Relaxed structures from a DFT study of the (013) twin boundary in MnP-type NiSi

They can include metastable forms and reference structures, such as a clean host or a free molecule. Learned potentials proposed many of the starting structures, and made any amorphous part.

One form of the boundary (64 Ni and 64 Si atoms), relaxed in r2SCAN:
128
Lattice="5.111 0 0 0 11.4758 0 0 0 26.4802" pbc="T T T"
Ni 0.031 0.117 0.09
Ni 2.524 5.855 0.09
Si 1.633 1.85 0.4
Si 3.47 3.774 0.414
Si 0.923 7.588 0.4
Si 4.196 9.512 0.414
Ni 5.077 5.513 0.66
Ni 2.59 11.251 0.66
Ni 0.04 3.022 1.706
Ni 2.516 8.76 1.706
Si 4.184 0.942 2.027
Si 1.629 4.781 2.022
Si 3.482 6.68 2.027
Si 0.927 10.519 2.022
Ni 2.597 2.702 2.32
Ni 5.069 8.44 2.32
Ni 2.522 0.205 3.385
Ni 0.034 5.943 3.385
Si 0.922 1.95 3.61
Si 4.183 3.871 3.631
Si 1.633 7.687 3.61
Si 3.484 9.609 3.631
Ni 2.586 5.611 3.96
Ni 5.08 11.349 3.96
Ni 2.511 3.148 5
Ni 0.044 8.886 5
Si 3.455 1.049 5.336
Si 4.212 6.787 5.336
Si 0.901 4.877 5.351
Si 1.655 10.615 5.351
Ni 5.047 2.771 5.474
Ni 2.62 8.509 5.474
Ni 0.019 0.243 6.667
Ni 2.537 5.981 6.667
Si 1.484 2.08 6.898
Si 3.649 3.936 6.942
Si 1.072 7.818 6.898
Si 4.018 9.674 6.942
Ni 2.589 0.064 7.316
Ni 5.078 5.802 7.316
Si 4.248 1.176 8.641
Ni 2.609 2.809 8.633
Si 1.697 4.962 8.646
Si 3.419 6.914 8.641
Ni 5.058 8.546 8.633
Si 0.859 10.699 8.646
Ni 0.006 3.36 8.713
Ni 2.55 9.098 8.713
Ni 2.591 0.053 9.987
Ni 5.076 5.791 9.987
Si 1.525 2.08 10.4
Si 3.582 3.958 10.357
Si 1.031 7.818 10.4
Si 4.085 9.696 10.357
Ni 0.025 0.271 10.62
Ni 2.53 6.009 10.62
Ni 5.05 2.799 11.771
Ni 2.616 8.537 11.771
Si 0.908 4.894 11.944
Si 1.647 10.632 11.944
Si 3.464 1.058 11.952
Si 4.203 6.796 11.952
Ni 2.511 3.149 12.297
Ni 0.044 8.887 12.297
Ni 2.587 5.621 13.33
Ni 5.08 11.359 13.33
Si 4.188 3.888 13.64
Si 3.478 9.626 13.64
Si 0.915 1.964 13.654
Si 1.641 7.702 13.654
Ni 2.521 0.225 13.9
Ni 0.034 5.963 13.9
Ni 2.595 2.716 14.946
Ni 5.071 8.454 14.946
Si 4.184 0.957 15.262
Si 1.629 4.796 15.267
Si 3.482 6.694 15.262
Si 0.927 10.534 15.267
Ni 0.042 3.036 15.56
Ni 2.514 8.773 15.56
Ni 5.077 5.533 16.625
Ni 2.589 11.271 16.625
Si 1.627 1.867 16.871
Si 3.478 3.788 16.85
Si 0.928 7.605 16.871
Si 4.189 9.526 16.85
Ni 0.031 0.127 17.2
Ni 2.525 5.865 17.2
Ni 5.067 2.589 18.24
Ni 2.6 8.327 18.24
Si 3.456 0.861 18.591
Si 0.899 4.688 18.577
Si 4.21 6.599 18.591
Si 1.656 10.426 18.577
Ni 2.491 2.967 18.714
Ni 0.064 8.705 18.714
Ni 2.574 5.494 19.907
Ni 5.093 11.232 19.907
Si 4.039 3.658 20.138
Si 3.628 9.396 20.138
Si 1.093 1.802 20.182
Si 1.463 7.54 20.182
Ni 0.033 5.674 20.556
Ni 2.522 11.412 20.556
Si 4.252 0.776 21.886
Ni 0.053 2.929 21.873
Si 1.692 4.562 21.881
Si 3.414 6.514 21.886
Ni 2.502 8.667 21.873
Si 0.863 10.3 21.881
Ni 2.561 2.378 21.953
Ni 5.105 8.116 21.953
Ni 0.035 5.685 23.227
Ni 2.52 11.423 23.227
Si 1.026 1.78 23.597
Si 4.08 3.658 23.64
Si 1.529 7.518 23.597
Si 3.586 9.396 23.64
Ni 2.581 5.467 23.86
Ni 5.086 11.204 23.86
Ni 2.495 2.939 25.011
Ni 0.061 8.676 25.011
Si 3.464 0.844 25.184
Si 0.908 4.679 25.192
Si 4.203 6.582 25.184
Si 1.647 10.417 25.192
Ni 5.067 2.589 25.537
Ni 2.6 8.327 25.537

One form of the boundary (64 Ni and 64 Si atoms), relaxed in r2SCAN:
128
Lattice="5.111 0 0 0 11.4758 0 0 0 26.4801" pbc="T T T"
Ni 0.04 3.022 0.475
Ni 2.516 8.76 0.475
Si 4.184 0.942 0.796
Si 1.629 4.782 0.791
Si 3.482 6.68 0.796
Si 0.927 10.52 0.791
Ni 2.597 2.703 1.09
Ni 5.07 8.441 1.09
Ni 2.522 0.206 2.154
Ni 0.034 5.944 2.154
Si 0.922 1.95 2.38
Si 4.183 3.871 2.4
Si 1.634 7.688 2.38
Si 3.484 9.609 2.4
Ni 2.586 5.611 2.728
Ni 5.08 11.349 2.728
Ni 2.511 3.148 3.769
Ni 0.044 8.886 3.769
Si 3.455 1.05 4.105
Si 0.901 4.877 4.12
Si 4.212 6.787 4.105
Si 1.655 10.615 4.12
Ni 5.047 2.772 4.244
Ni 2.62 8.509 4.244
Ni 0.019 0.244 5.436
Ni 2.537 5.982 5.436
Si 1.485 2.08 5.666
Si 3.647 3.937 5.71
Si 1.071 7.818 5.666
Si 4.02 9.675 5.71
Ni 2.589 0.064 6.085
Ni 5.078 5.801 6.085
Si 4.248 1.176 7.41
Ni 2.609 2.809 7.402
Si 1.697 4.962 7.415
Si 3.419 6.914 7.41
Ni 5.058 8.546 7.402
Si 0.859 10.7 7.415
Ni 0.006 3.36 7.478
Ni 2.55 9.098 7.478
Ni 2.591 0.053 8.755
Ni 5.076 5.791 8.755
Si 3.583 3.957 9.125
Si 4.084 9.695 9.125
Si 1.524 2.08 9.169
Si 1.031 7.818 9.169
Ni 0.025 0.271 9.389
Ni 2.53 6.009 9.389
Ni 5.05 2.799 10.54
Ni 2.617 8.537 10.54
Si 3.464 1.058 10.72
Si 0.908 4.893 10.713
Si 4.203 6.796 10.72
Si 1.647 10.631 10.713
Ni 2.511 3.149 11.066
Ni 0.044 8.887 11.066
Ni 2.587 5.621 12.099
Ni 5.08 11.359 12.099
Si 0.915 1.963 12.423
Si 4.188 3.887 12.409
Si 1.641 7.701 12.423
Si 3.478 9.625 12.409
Ni 2.521 0.224 12.669
Ni 0.034 5.962 12.669
Ni 2.596 2.716 13.716
Ni 5.071 8.454 13.716
Si 4.184 0.956 14.031
Si 1.629 4.795 14.036
Si 3.482 6.694 14.031
Si 0.927 10.533 14.036
Ni 0.042 3.035 14.33
Ni 2.514 8.773 14.33
Ni 5.077 5.532 15.394
Ni 2.589 11.27 15.394
Si 1.627 1.867 15.64
Si 3.477 3.788 15.62
Si 0.928 7.604 15.64
Si 4.189 9.526 15.62
Ni 0.031 0.127 15.968
Ni 2.525 5.865 15.968
Ni 5.067 2.589 17.009
Ni 2.6 8.327 17.009
Si 0.899 4.688 17.345
Si 1.656 10.426 17.345
Si 3.456 0.861 17.36
Si 4.21 6.599 17.36
Ni 2.491 2.966 17.484
Ni 0.064 8.704 17.484
Ni 2.574 5.494 18.676
Ni 5.092 11.232 18.676
Si 4.04 3.658 18.906
Si 3.627 9.396 18.906
Si 1.091 1.801 18.95
Si 1.464 7.539 18.95
Ni 0.033 5.674 19.325
Ni 2.522 11.412 19.325
Ni 0.053 2.929 20.642
Ni 2.502 8.667 20.642
Si 4.252 0.776 20.655
Ni 2.561 2.378 20.718
Si 1.693 4.562 20.65
Si 3.414 6.514 20.655
Ni 5.105 8.116 20.718
Si 0.863 10.3 20.65
Ni 0.035 5.685 21.995
Ni 2.52 11.423 21.995
Si 1.027 1.78 22.365
Si 4.08 3.658 22.409
Si 1.528 7.518 22.365
Si 3.587 9.396 22.409
Ni 2.581 5.467 22.629
Ni 5.086 11.205 22.629
Ni 2.495 2.939 23.78
Ni 0.061 8.677 23.78
Si 3.464 0.845 23.953
Si 0.908 4.68 23.96
Si 4.203 6.583 23.953
Si 1.647 10.418 23.96
Ni 5.067 2.589 24.306
Ni 2.6 8.327 24.306
Ni 0.031 0.117 25.339
Ni 2.524 5.855 25.339
Si 1.633 1.851 25.649
Si 0.923 7.589 25.649
Si 3.47 3.775 25.663
Si 4.196 9.512 25.663
Ni 5.077 5.514 25.909
Ni 2.59 11.251 25.909

The cleaved cell (64 Ni and 64 Si atoms), relaxed in r2SCAN:
128
Lattice="5.111 0 0 0 11.4758 0 0 0 39.4802" pbc="T T F"
Si 3.329 0.685 7.53
Ni 2.4 2.851 7.459
Si 0.685 4.444 7.546
Si 4.338 6.423 7.53
Ni 0.156 8.589 7.459
Si 1.872 10.182 7.546
Ni 4.944 2.328 7.829
Ni 2.723 8.066 7.829
Ni 2.522 5.545 8.794
Ni 0.034 11.283 8.794
Si 1.501 1.614 9.08
Si 3.616 3.603 9.111
Si 1.055 7.352 9.08
Si 4.051 9.341 9.111
Ni 5.089 5.396 9.588
Ni 2.578 11.134 9.588
Ni 0.054 2.84 10.558
Ni 2.502 8.578 10.558
Si 4.251 0.718 10.762
Si 1.693 4.523 10.75
Si 3.416 6.455 10.762
Si 0.863 10.261 10.75
Ni 2.596 2.404 11.012
Ni 5.071 8.142 11.012
Ni 0.028 5.698 12.14
Ni 2.528 11.436 12.14
Si 0.931 1.719 12.414
Si 4.163 3.623 12.433
Si 1.625 7.457 12.414
Si 3.504 9.361 12.433
Ni 2.589 5.376 12.715
Ni 5.078 11.114 12.715
Ni 2.514 2.868 13.76
Ni 0.043 8.606 13.76
Si 3.479 0.797 14.049
Si 0.917 4.629 14.035
Si 4.189 6.535 14.049
Si 1.639 10.367 14.035
Ni 5.073 2.553 14.355
Ni 2.594 8.291 14.355
Ni 0.04 0.058 15.386
Ni 2.517 5.796 15.386
Si 1.639 1.795 15.675
Si 3.468 3.712 15.681
Si 0.917 7.533 15.675
Si 4.199 9.449 15.681
Ni 5.075 5.453 15.969
Ni 2.593 11.191 15.969
Ni 0.038 2.973 17.013
Ni 2.518 8.711 17.013
Si 4.196 0.89 17.307
Si 1.646 4.714 17.297
Si 3.471 6.628 17.307
Si 0.91 10.452 17.297
Ni 2.594 2.629 17.598
Ni 5.073 8.367 17.598
Ni 2.517 0.139 18.628
Ni 0.039 5.877 18.628
Si 0.914 1.893 18.925
Si 4.191 3.803 18.933
Si 1.642 7.631 18.925
Si 3.476 9.54 18.933
Ni 2.596 5.553 19.225
Ni 5.072 11.291 19.225
Ni 2.516 3.055 20.256
Ni 0.04 8.793 20.256
Si 0.92 4.806 20.547
Si 1.636 10.544 20.547
Si 3.47 0.978 20.555
Si 4.198 6.716 20.555
Ni 5.072 2.732 20.852
Ni 2.595 8.47 20.852
Ni 0.038 0.242 21.883
Ni 2.518 5.98 21.883
Si 1.641 1.981 22.174
Si 3.466 3.895 22.183
Si 0.916 7.719 22.174
Si 4.202 9.633 22.183
Ni 5.074 5.636 22.468
Ni 2.594 11.374 22.468
Ni 0.037 3.155 23.512
Ni 2.519 8.893 23.512
Si 4.194 1.076 23.805
Si 1.644 4.897 23.799
Si 3.473 6.814 23.805
Si 0.913 10.635 23.799
Ni 2.595 2.813 24.095
Ni 5.072 8.551 24.095
Ni 2.518 0.318 25.125
Ni 0.038 6.056 25.125
Si 0.923 2.074 25.431
Si 4.194 3.98 25.445
Si 1.633 7.812 25.431
Si 3.473 9.718 25.445
Ni 5.069 0.003 25.721
Ni 2.598 5.741 25.721
Ni 2.523 3.233 26.766
Ni 0.033 8.97 26.766
Si 0.949 4.986 27.047
Si 1.607 10.724 27.047
Si 3.487 1.152 27.067
Si 4.181 6.89 27.067
Ni 5.084 2.911 27.341
Ni 2.583 8.649 27.341
Ni 0.041 0.467 28.469
Ni 2.516 6.205 28.469
Si 1.696 2.153 28.718
Si 3.418 4.086 28.73
Si 0.86 7.891 28.718
Si 4.249 9.824 28.73
Ni 2.61 0.031 28.923
Ni 5.058 5.769 28.923
Ni 0.022 3.213 29.893
Ni 2.534 8.951 29.893
Si 4.057 1.256 30.4
Si 1.495 5.006 30.369
Si 3.61 6.994 30.4
Si 1.061 10.744 30.369
Ni 2.589 3.064 30.686
Ni 5.078 8.802 30.686
Ni 2.388 0.543 31.652
Ni 0.168 6.281 31.652
Si 4.427 4.165 31.934
Si 3.24 9.903 31.934
Ni 4.956 0.02 32.022
Si 0.773 2.186 31.95
Ni 2.711 5.758 32.022
Si 1.783 7.924 31.95

The cleaved cell (64 Ni and 64 Si atoms), relaxed in r2SCAN under constraints:
128
Lattice="5.111 0 0 0 11.4758 0 0 0 39.4802" pbc="T T F"
Ni 2.709 2.755 7.344
Ni 4.957 8.492 7.344
Si 4.426 1.16 7.438
Si 1.78 4.92 7.425
Si 3.241 6.898 7.438
Si 0.776 10.658 7.425
Ni 0.167 3.275 7.718
Ni 2.389 9.013 7.718
Ni 2.59 0.054 8.684
Ni 5.077 5.792 8.684
Si 1.499 1.999 9
Si 3.608 3.987 8.971
Si 1.057 7.737 9
Si 4.058 9.725 8.971
Ni 0.024 0.208 9.477
Ni 2.531 5.945 9.477
Ni 5.056 2.756 10.444
Ni 2.611 8.494 10.444
Si 3.418 1.072 10.642
Si 4.248 6.809 10.642
Si 0.863 4.876 10.652
Si 1.693 10.614 10.652
Ni 2.514 3.188 10.896
Ni 0.041 8.926 10.896
Ni 2.583 5.634 12.034
Ni 5.084 11.372 12.034
Si 0.941 1.967 12.319
Si 4.178 3.877 12.301
Si 1.614 7.705 12.319
Si 3.489 9.614 12.301
Ni 2.522 0.216 12.605
Ni 0.034 5.954 12.605
Ni 2.595 2.716 13.627
Ni 5.071 8.454 13.627
Si 4.184 0.957 13.943
Si 1.629 4.796 13.948
Si 3.482 6.694 13.943
Si 0.927 10.534 13.948
Ni 0.042 3.036 14.241
Ni 2.514 8.773 14.241
Ni 5.077 5.533 15.306
Ni 2.589 11.271 15.306
Si 3.478 3.788 15.531
Si 4.189 9.526 15.531
Si 1.627 1.867 15.552
Si 0.928 7.605 15.552
Ni 0.031 0.127 15.881
Ni 2.525 5.865 15.881
Ni 5.067 2.589 16.921
Ni 2.6 8.327 16.921
Si 3.456 0.861 17.272
Si 0.899 4.688 17.258
Si 4.21 6.599 17.272
Si 1.656 10.426 17.258
Ni 2.491 2.967 17.395
Ni 0.064 8.705 17.395
Ni 2.574 5.494 18.588
Ni 5.093 11.232 18.588
Si 4.039 3.658 18.819
Si 3.628 9.396 18.819
Si 1.093 1.802 18.863
Si 1.463 7.54 18.863
Ni 0.033 5.674 19.237
Ni 2.522 11.412 19.237
Si 4.252 0.776 20.567
Ni 2.561 2.378 20.634
Ni 0.053 2.929 20.554
Si 1.692 4.562 20.562
Si 3.414 6.514 20.567
Ni 5.105 8.116 20.634
Ni 2.502 8.667 20.554
Si 0.863 10.3 20.562
Ni 0.035 5.685 21.908
Ni 2.52 11.423 21.908
Si 1.026 1.78 22.278
Si 4.08 3.658 22.321
Si 1.529 7.518 22.278
Si 3.586 9.396 22.321
Ni 2.581 5.467 22.541
Ni 5.086 11.204 22.541
Ni 2.495 2.939 23.692
Ni 0.061 8.676 23.692
Si 3.464 0.844 23.865
Si 0.908 4.679 23.873
Si 4.203 6.582 23.865
Si 1.647 10.417 23.873
Ni 5.067 2.589 24.218
Ni 2.6 8.327 24.218
Ni 0.031 0.117 25.251
Ni 2.524 5.855 25.251
Si 1.633 1.85 25.561
Si 3.47 3.774 25.575
Si 0.923 7.588 25.561
Si 4.196 9.512 25.575
Ni 5.077 5.513 25.821
Ni 2.59 11.251 25.821
Ni 0.04 3.022 26.867
Ni 2.516 8.76 26.867
Si 4.169 0.946 27.178
Si 1.609 4.773 27.16
Si 3.498 6.684 27.178
Si 0.946 10.511 27.16
Ni 2.586 2.699 27.473
Ni 5.081 8.437 27.473
Ni 2.513 0.252 28.583
Ni 0.042 5.99 28.583
Si 0.861 1.947 28.831
Si 4.246 3.873 28.841
Si 1.694 7.685 28.831
Si 3.42 9.611 28.841
Ni 2.61 5.564 29.04
Ni 5.056 11.302 29.04
Ni 2.534 3.008 30.019
Ni 0.022 8.746 30.019
Si 3.605 1.049 30.516
Si 1.061 4.796 30.484
Si 4.061 6.787 30.516
Si 1.495 10.534 30.484
Ni 5.077 2.852 30.8
Ni 2.589 8.59 30.8
Ni 0.166 0.335 31.768
Ni 2.39 6.073 31.768
Si 1.781 1.978 32.07
Si 3.241 3.955 32.055
Ni 4.957 5.548 32.136
Si 0.775 7.716 32.07
Si 4.425 9.693 32.055
Ni 2.71 11.286 32.136

The cleaved cell (64 Ni and 64 Si atoms), relaxed in r2SCAN under constraints:
128
Lattice="5.111 0 0 0 11.4758 0 0 0 39.4802" pbc="T T F"
Ni 4.958 2.7 7.343
Ni 2.708 8.438 7.343
Si 3.252 1.096 7.441
Si 0.792 4.85 7.443
Si 4.415 6.834 7.441
Si 1.763 10.588 7.443
Ni 2.398 3.201 7.739
Ni 0.157 8.939 7.739
Ni 2.596 5.696 8.724
Ni 5.07 11.434 8.724
Si 1.01 1.927 9.012
Si 4.093 3.909 9.003
Si 1.545 7.665 9.012
Si 3.574 9.647 9.003
Ni 2.517 0.162 9.467
Ni 0.038 5.9 9.467
Ni 2.595 2.716 10.373
Ni 5.071 8.454 10.373
Si 4.184 0.957 10.689
Si 1.629 4.796 10.694
Si 3.482 6.694 10.689
Si 0.927 10.534 10.694
Ni 0.042 3.036 10.987
Ni 2.514 8.773 10.987
Ni 5.077 5.533 12.052
Ni 2.589 11.271 12.052
Si 1.627 1.867 12.298
Si 3.478 3.788 12.277
Si 0.928 7.605 12.298
Si 4.189 9.526 12.277
Ni 0.031 0.127 12.626
Ni 2.525 5.865 12.626
Ni 5.067 2.589 13.667
Ni 2.6 8.327 13.667
Si 3.456 0.861 14.018
Si 0.899 4.688 14.003
Si 4.21 6.599 14.018
Si 1.656 10.426 14.003
Ni 2.491 2.967 14.141
Ni 0.064 8.705 14.141
Ni 2.574 5.494 15.334
Ni 5.093 11.232 15.334
Si 1.093 1.802 15.608
Si 4.039 3.658 15.565
Si 1.463 7.54 15.608
Si 3.628 9.396 15.565
Ni 0.033 5.674 15.983
Ni 2.522 11.412 15.983
Si 4.252 0.776 17.313
Ni 0.053 2.929 17.3
Si 1.692 4.562 17.308
Si 3.414 6.514 17.313
Ni 2.502 8.667 17.3
Si 0.863 10.3 17.308
Ni 2.561 2.378 17.379
Ni 5.105 8.116 17.379
Ni 0.035 5.685 18.654
Ni 2.52 11.423 18.654
Si 1.026 1.78 19.023
Si 1.529 7.518 19.023
Si 4.08 3.658 19.067
Si 3.586 9.396 19.067
Ni 2.581 5.467 19.287
Ni 5.086 11.204 19.287
Ni 2.495 2.939 20.437
Ni 0.061 8.676 20.437
Si 3.464 0.844 20.611
Si 0.908 4.679 20.618
Si 4.203 6.582 20.611
Si 1.647 10.417 20.618
Ni 5.067 2.589 20.964
Ni 2.6 8.327 20.964
Ni 0.031 0.117 21.997
Ni 2.524 5.855 21.997
Si 1.633 1.85 22.307
Si 3.47 3.774 22.321
Si 0.923 7.588 22.307
Si 4.196 9.512 22.321
Ni 5.077 5.513 22.566
Ni 2.59 11.251 22.566
Ni 0.04 3.022 23.613
Ni 2.516 8.76 23.613
Si 4.188 0.949 23.914
Si 1.639 4.772 23.91
Si 3.479 6.687 23.914
Si 0.917 10.51 23.91
Ni 2.596 2.688 24.229
Ni 5.071 8.425 24.229
Ni 2.516 0.197 25.242
Ni 0.04 5.935 25.242
Si 0.919 1.954 25.549
Si 1.637 7.692 25.549
Si 4.195 3.858 25.557
Si 3.472 9.596 25.557
Ni 2.598 5.621 25.834
Ni 5.069 11.359 25.834
Ni 2.525 3.113 26.888
Ni 0.031 8.851 26.888
Si 3.488 1.033 27.183
Si 0.951 4.865 27.164
Si 4.179 6.771 27.183
Si 1.604 10.603 27.164
Ni 5.084 2.792 27.458
Ni 2.583 8.53 27.458
Ni 0.041 0.351 28.588
Ni 2.515 6.089 28.588
Si 1.696 2.036 28.837
Si 0.859 7.774 28.837
Si 3.417 3.97 28.85
Si 4.249 9.708 28.85
Ni 5.057 5.651 29.039
Ni 2.609 11.389 29.039
Ni 0.022 3.096 30.011
Ni 2.534 8.834 30.011
Si 4.053 1.141 30.518
Si 1.492 4.889 30.487
Si 3.614 6.879 30.518
Si 1.064 10.627 30.487
Ni 2.588 2.948 30.807
Ni 5.078 8.686 30.807
Ni 2.388 0.426 31.775
Ni 0.168 6.164 31.775
Si 0.771 2.068 32.066
Si 4.426 4.046 32.054
Ni 2.712 5.64 32.137
Si 1.784 7.806 32.066
Si 3.24 9.784 32.054
Ni 4.955 11.378 32.137
